Relaxed surfaces of ThCN (C2/m)

Miller indices refer to the conventional cell with roughly a = 7.0 Å, b = 4.0 Å, c = 7.4 Å, beta = 94.0°. A slab's termination, or an adsorbate's site, needn't be the most stable one. Unless it was free, the lattice is the bulk crystal's, which may come from another functional.

A (11-1) slab (10 C, 10 N and 10 Th atoms), relaxed in r2SCAN:
30
Lattice="4.0246 0 0 1.5501 7.9785 0 0 0 30.0533" pbc="T T F"
N 1.08 1.793 8.007
C 4.594 5.826 8.376
Th 3.087 2.789 8.636
C 1.115 4.845 8.942
Th 2.643 7.73 8.882
N 3.084 0.654 9.68
N 3.14 3.274 10.965
C 2.671 7.14 11.502
Th 1.121 4.251 11.761
Th 3.147 1.128 11.972
C 3.151 6.226 12.21
N 1.127 2.11 12.753
N 1.184 4.68 14.126
C 3.154 0.583 14.725
Th 3.188 5.649 14.949
Th 1.188 2.542 15.105
C 5.246 7.608 15.328
N 3.191 3.511 15.928
N 3.248 6.081 17.3
C 1.224 1.965 17.844
Th 5.253 7.063 18.081
Th 3.254 3.94 18.292
C 1.704 1.051 18.551
N 1.236 4.917 19.088
N 5.316 7.537 20.374
C 3.26 3.346 21.111
Th 1.733 0.462 21.171
Th 1.288 5.402 21.417
C 3.806 2.365 21.677
N 3.295 6.398 22.046

A (201) slab (10 C, 10 N and 10 Th atoms), relaxed in r2SCAN:
30
Lattice="3.9657 0 0 -1.9829 8.397 0 0 0 29.7641" pbc="T T F"
N 1.983 6.244 8.034
C 0 2.317 8.587
Th 0 7.314 8.616
C 0 1.078 8.792
Th 1.983 4.268 9.046
N 0 5.25 9.822
N 0 7.979 10.874
Th 0 0.674 11.61
C 1.983 2.689 11.819
C 1.983 3.941 11.808
Th 0 5.938 12.07
N 1.983 7.026 12.813
N 0 1.336 13.909
Th 1.983 2.415 14.676
C 0 4.428 14.856
C 0 5.679 14.908
Th 1.983 7.693 15.088
N 1.983 0.374 15.855
N 1.983 3.081 16.951
Th 0 4.17 17.694
C 1.983 7.419 17.945
C 1.983 6.166 17.956
Th 1.983 1.036 18.154
N 0 2.128 18.89
N 0 4.857 19.942
Th 1.983 5.839 20.718
C 1.983 0.633 20.972
Th 0 2.793 21.148
C 0 7.79 21.178
N 1.983 3.863 21.731
